Relaxed structures from a DFT study of ClF3 adsorbed on bare amorphous InGaZnO4

They can include metastable forms and reference structures, such as a clean host or a free molecule. Learned potentials proposed many of the starting structures, and made any amorphous part.

A slab (ClF3Ga12H6In12O51Zn12), relaxed in r2SCAN+rVV10 with the first 49 atoms held:
97
Lattice="10.829 0 0 0.3179 10.7511 0 0 0 32" pbc="T T F"
H 6.159 1.301 5.038
H 9.985 6.903 5
O 6.706 1.677 5.732
H 1.831 8.44 5.737
O 10.09 6.826 5.95
H 6.772 5.285 6.134
O 8.868 9.608 6.05
O 2.513 8.651 6.381
H 3.297 10.146 6.561
Zn 3.717 7.121 6.902
Zn 6.086 3.032 7.03
O 6.423 4.947 6.963
O 2.601 5.678 7.016
In 7.698 0.346 7.124
Zn 0.766 6.134 7.088
Ga 9.493 8.29 7.071
O 3.888 10.652 7.162
O 5.386 7.717 7.442
O 4.489 2.702 8.114
O 0.259 7.92 8.051
O 1.716 3.176 8.243
Zn 1.709 9.127 8.236
Ga 4.83 9.322 8.173
O 7.258 2.042 8.269
In 2.622 1.39 8.402
H 9.552 5.044 8.396
O 10.501 5.272 8.447
O 8.415 7.617 8.45
O 6.345 10.305 8.376
In 3.377 4.463 8.578
In 6.727 6.307 8.645
O 9.246 10.389 8.787
O 0.994 0.127 8.881
O 3.435 8.629 9.243
In 5.629 1.426 9.6
O 8.09 4.944 9.619
O 4.987 5.459 9.582
Ga 10.218 0.599 9.681
O 9.913 2.411 9.734
Zn 8.079 2.971 9.749
In 10.23 7.105 9.838
In 7.68 9.351 9.783
In 0.573 3.853 9.89
O 3.678 0.929 10.12
O 2.184 5.177 10.183
Zn 4.381 7.154 10.381
O 6.287 7.765 10.385
O 6.467 2.804 10.964
Zn 2.419 8.977 10.968
O 0.602 8.452 10.922
O 6.557 0.061 11.01
O 10.428 5.534 11.195
O 8.815 8.295 11.22
Zn 5.688 4.549 11.29
O 1.502 2.458 11.418
Ga 8.7 4.986 11.422
O 9.969 0.311 11.509
Ga 2.93 1.265 11.804
O 3.229 7.312 11.919
Ga 10.229 9.282 12.046
Ga 7.098 7.497 12.104
In 2.366 5.387 12.232
O 7.155 5.655 12.164
O 9.036 3.416 12.319
O 2.885 10.251 12.293
In 10.659 2.011 12.645
O 4.263 4.571 12.603
In 6.434 1.194 12.672
O 4.373 1.684 12.887
O 5.757 8.353 13.267
Zn 3.84 8.465 13.388
O 8.292 7.799 13.6
Ga 4.703 3.283 13.849
O 1.221 4.706 13.819
O 10.718 9.605 13.788
O 6.55 2.909 13.929
O 1.4 1.503 14.01
Ga 8.297 3.362 14.049
Zn 1.889 10.407 14.006
O 7.503 10.663 14.234
O 9.389 1.916 14.381
Ga 7.034 8.948 14.447
O 2.49 8.746 14.723
Zn 9.093 0.089 14.759
O 8.87 4.932 14.858
Zn 0.718 8.207 14.956
Ga 8.647 6.769 15.057
In 1.968 3.063 15.243
Ga 10.79 5.042 15.187
O 3.917 3.329 15.437
O 10.44 6.839 15.524
O 7.42 7.884 15.997
F 9.694 9.662 16.264
O 0.513 3.848 16.375
Cl 8.122 8.832 17.542
F 6.911 8.159 18.432
F 8.689 9.655 18.927

A slab (ClF3Ga12H6In12O51Zn12), relaxed in r2SCAN+rVV10 with the first 49 atoms held:
97
Lattice="10.829 0 0 0.3179 10.7511 0 0 0 32" pbc="T T F"
H 6.159 1.301 5.038
H 9.985 6.903 5
O 6.706 1.677 5.732
H 1.831 8.44 5.737
O 10.09 6.826 5.95
H 6.772 5.285 6.134
O 8.868 9.608 6.05
O 2.513 8.651 6.381
H 3.297 10.146 6.561
Zn 3.717 7.121 6.902
Zn 6.086 3.032 7.03
O 6.423 4.947 6.963
O 2.601 5.678 7.016
In 7.698 0.346 7.124
Zn 0.766 6.134 7.088
Ga 9.493 8.29 7.071
O 3.888 10.652 7.162
O 5.386 7.717 7.442
O 4.489 2.702 8.114
O 0.259 7.92 8.051
O 1.716 3.176 8.243
Zn 1.709 9.127 8.236
Ga 4.83 9.322 8.173
O 7.258 2.042 8.269
In 2.622 1.39 8.402
H 9.552 5.044 8.396
O 10.501 5.272 8.447
O 8.415 7.617 8.45
O 6.345 10.305 8.376
In 3.377 4.463 8.578
In 6.727 6.307 8.645
O 9.246 10.389 8.787
O 0.994 0.127 8.881
O 3.435 8.629 9.243
In 5.629 1.426 9.6
O 8.09 4.944 9.619
O 4.987 5.459 9.582
Ga 10.218 0.599 9.681
O 9.913 2.411 9.734
Zn 8.079 2.971 9.749
In 10.23 7.105 9.838
In 7.68 9.351 9.783
In 0.573 3.853 9.89
O 3.678 0.929 10.12
O 2.184 5.177 10.183
Zn 4.381 7.154 10.381
O 6.287 7.765 10.385
O 6.467 2.804 10.964
Zn 2.419 8.977 10.968
O 0.612 8.436 10.928
O 6.563 0.073 11.004
O 10.423 5.503 11.192
O 8.841 8.277 11.162
Zn 5.687 4.555 11.293
O 1.491 2.472 11.439
Ga 8.695 4.974 11.434
O 9.956 0.309 11.532
Ga 2.917 1.27 11.78
O 3.227 7.329 11.916
Ga 10.217 9.247 12.039
Ga 7.107 7.516 12.124
In 2.358 5.415 12.223
O 7.155 5.656 12.163
O 2.816 10.288 12.29
O 9.009 3.38 12.369
In 10.632 2.035 12.642
O 4.243 4.578 12.59
In 6.396 1.197 12.673
O 4.335 1.688 12.891
O 5.751 8.4 13.222
Zn 3.862 8.487 13.379
O 8.323 7.891 13.543
Ga 4.652 3.295 13.845
O 1.21 4.766 13.814
O 10.717 9.562 13.782
O 6.495 2.938 13.919
Zn 1.851 10.444 14.02
O 1.23 1.529 14.089
Ga 8.205 3.481 14.079
O 7.47 10.659 14.2
Ga 6.977 8.923 14.512
O 9.246 1.989 14.568
Zn 9.347 10.719 14.56
O 8.854 5.069 14.73
O 2.526 8.792 14.706
Zn 0.821 8.142 14.916
Ga 10.731 5.134 15.133
Ga 8.579 6.904 15.105
In 1.905 3.126 15.244
O 3.856 3.32 15.428
O 10.425 6.922 15.509
O 7.355 7.912 15.978
O 0.416 3.914 16.321
F 10.27 10.648 16.294
Cl 9.216 1.77 16.661
F 8.467 3.264 16.794
F 9.179 1.538 18.325

A slab (ClF3Ga12H6In12O51Zn12), relaxed in r2SCAN+rVV10 with the first 49 atoms held:
97
Lattice="10.829 0 0 0.3179 10.7511 0 0 0 32" pbc="T T F"
H 6.159 1.301 5.038
H 9.985 6.903 5
O 6.706 1.677 5.732
H 1.831 8.44 5.737
O 10.09 6.826 5.95
H 6.772 5.285 6.134
O 8.868 9.608 6.05
O 2.513 8.651 6.381
H 3.297 10.146 6.561
Zn 3.717 7.121 6.902
Zn 6.086 3.032 7.03
O 6.423 4.947 6.963
O 2.601 5.678 7.016
In 7.698 0.346 7.124
Zn 0.766 6.134 7.088
Ga 9.493 8.29 7.071
O 3.888 10.652 7.162
O 5.386 7.717 7.442
O 4.489 2.702 8.114
O 0.259 7.92 8.051
O 1.716 3.176 8.243
Zn 1.709 9.127 8.236
Ga 4.83 9.322 8.173
O 7.258 2.042 8.269
In 2.622 1.39 8.402
H 9.552 5.044 8.396
O 10.501 5.272 8.447
O 8.415 7.617 8.45
O 6.345 10.305 8.376
In 3.377 4.463 8.578
In 6.727 6.307 8.645
O 9.246 10.389 8.787
O 0.994 0.127 8.881
O 3.435 8.629 9.243
In 5.629 1.426 9.6
O 8.09 4.944 9.619
O 4.987 5.459 9.582
Ga 10.218 0.599 9.681
O 9.913 2.411 9.734
Zn 8.079 2.971 9.749
In 10.23 7.105 9.838
In 7.68 9.351 9.783
In 0.573 3.853 9.89
O 3.678 0.929 10.12
O 2.184 5.177 10.183
Zn 4.381 7.154 10.381
O 6.287 7.765 10.385
O 6.467 2.804 10.964
Zn 2.419 8.977 10.968
O 0.607 8.446 10.918
O 6.551 0.063 11.012
O 10.433 5.528 11.216
O 8.822 8.276 11.182
Zn 5.715 4.556 11.262
O 1.499 2.474 11.402
Ga 8.69 5.002 11.422
O 9.929 0.293 11.487
Ga 2.927 1.269 11.806
O 3.242 7.31 11.941
Ga 10.204 9.248 12.043
Ga 7.097 7.522 12.142
In 2.417 5.387 12.21
O 7.146 5.663 12.162
O 9.03 3.413 12.306
O 2.916 10.251 12.264
In 10.621 1.973 12.585
O 4.29 4.576 12.59
In 6.412 1.124 12.715
O 4.36 1.7 12.928
O 5.771 8.42 13.269
Zn 3.857 8.427 13.466
O 8.336 7.806 13.574
O 10.721 9.658 13.73
Ga 4.753 3.316 13.844
O 1.264 4.593 13.823
O 1.404 1.448 13.88
Zn 1.862 10.326 13.919
O 6.569 2.878 13.959
Ga 8.311 3.355 14.035
O 7.579 10.645 14.255
O 9.476 1.984 14.447
Ga 7.055 8.915 14.538
O 2.463 8.723 14.748
Zn 9.154 0.1 14.802
O 8.911 4.95 14.807
Ga 10.756 5.241 14.84
In 2.042 2.889 15.117
Ga 8.573 6.846 15.153
Zn 0.615 8.505 15.253
O 3.895 3.467 15.408
O 10.439 6.902 15.46
O 7.346 7.854 16.006
F 10.353 9.869 16.246
O 0.651 4.249 16.41
F 1.132 1.919 16.82
Cl 10.661 3.273 17.373
F 9.55 4.433 17.871

A slab (ClF3Ga12H6In12O51Zn12), relaxed in r2SCAN+rVV10 with the first 49 atoms held:
97
Lattice="10.829 0 0 0.3179 10.7511 0 0 0 32" pbc="T T F"
H 6.159 1.301 5.038
H 9.985 6.903 5
O 6.706 1.677 5.732
H 1.831 8.44 5.737
O 10.09 6.826 5.95
H 6.772 5.285 6.134
O 8.868 9.608 6.05
O 2.513 8.651 6.381
H 3.297 10.146 6.561
Zn 3.717 7.121 6.902
Zn 6.086 3.032 7.03
O 6.423 4.947 6.963
O 2.601 5.678 7.016
In 7.698 0.346 7.124
Zn 0.766 6.134 7.088
Ga 9.493 8.29 7.071
O 3.888 10.652 7.162
O 5.386 7.717 7.442
O 4.489 2.702 8.114
O 0.259 7.92 8.051
O 1.716 3.176 8.243
Zn 1.709 9.127 8.236
Ga 4.83 9.322 8.173
O 7.258 2.042 8.269
In 2.622 1.39 8.402
H 9.552 5.044 8.396
O 10.501 5.272 8.447
O 8.415 7.617 8.45
O 6.345 10.305 8.376
In 3.377 4.463 8.578
In 6.727 6.307 8.645
O 9.246 10.389 8.787
O 0.994 0.127 8.881
O 3.435 8.629 9.243
In 5.629 1.426 9.6
O 8.09 4.944 9.619
O 4.987 5.459 9.582
Ga 10.218 0.599 9.681
O 9.913 2.411 9.734
Zn 8.079 2.971 9.749
In 10.23 7.105 9.838
In 7.68 9.351 9.783
In 0.573 3.853 9.89
O 3.678 0.929 10.12
O 2.184 5.177 10.183
Zn 4.381 7.154 10.381
O 6.287 7.765 10.385
O 6.467 2.804 10.964
Zn 2.419 8.977 10.968
O 6.561 0.064 11.002
O 0.623 8.395 10.998
Zn 5.723 4.572 11.249
O 10.436 5.52 11.197
O 8.841 8.289 11.167
O 1.498 2.42 11.282
Ga 8.703 4.995 11.423
O 9.954 0.26 11.517
Ga 2.894 1.24 11.814
O 3.243 7.3 11.918
Ga 7.145 7.512 12.117
Ga 10.226 9.222 12.098
In 2.365 5.4 12.223
O 7.16 5.656 12.162
O 9.01 3.394 12.283
O 2.992 10.204 12.312
In 10.654 2.026 12.521
O 4.296 4.623 12.604
In 6.41 1.138 12.683
O 4.36 1.696 12.907
O 5.848 8.382 13.257
Zn 3.952 8.487 13.316
O 8.41 7.796 13.533
O 1.468 1.484 13.717
Ga 4.772 3.314 13.744
O 1.304 4.585 13.792
O 6.582 2.872 13.944
O 10.678 9.568 13.875
Ga 8.34 3.373 14.043
Zn 2.239 10.494 14.224
O 7.508 10.615 14.231
Zn 9.067 0.118 14.431
O 9.481 1.944 14.368
Ga 7.11 8.845 14.548
O 2.62 8.715 14.695
O 8.97 4.918 14.825
Zn 0.889 8.113 14.778
Ga 10.888 5.011 15.144
Ga 8.712 6.784 15.071
In 1.876 2.78 15.253
O 3.958 3.302 15.412
O 10.572 6.818 15.405
F 2.665 0.901 15.958
O 7.533 7.818 15.989
O 0.621 3.842 16.369
Cl 4.704 1.92 16.459
F 5.965 2.916 16.777
F 5.469 0.702 17.429
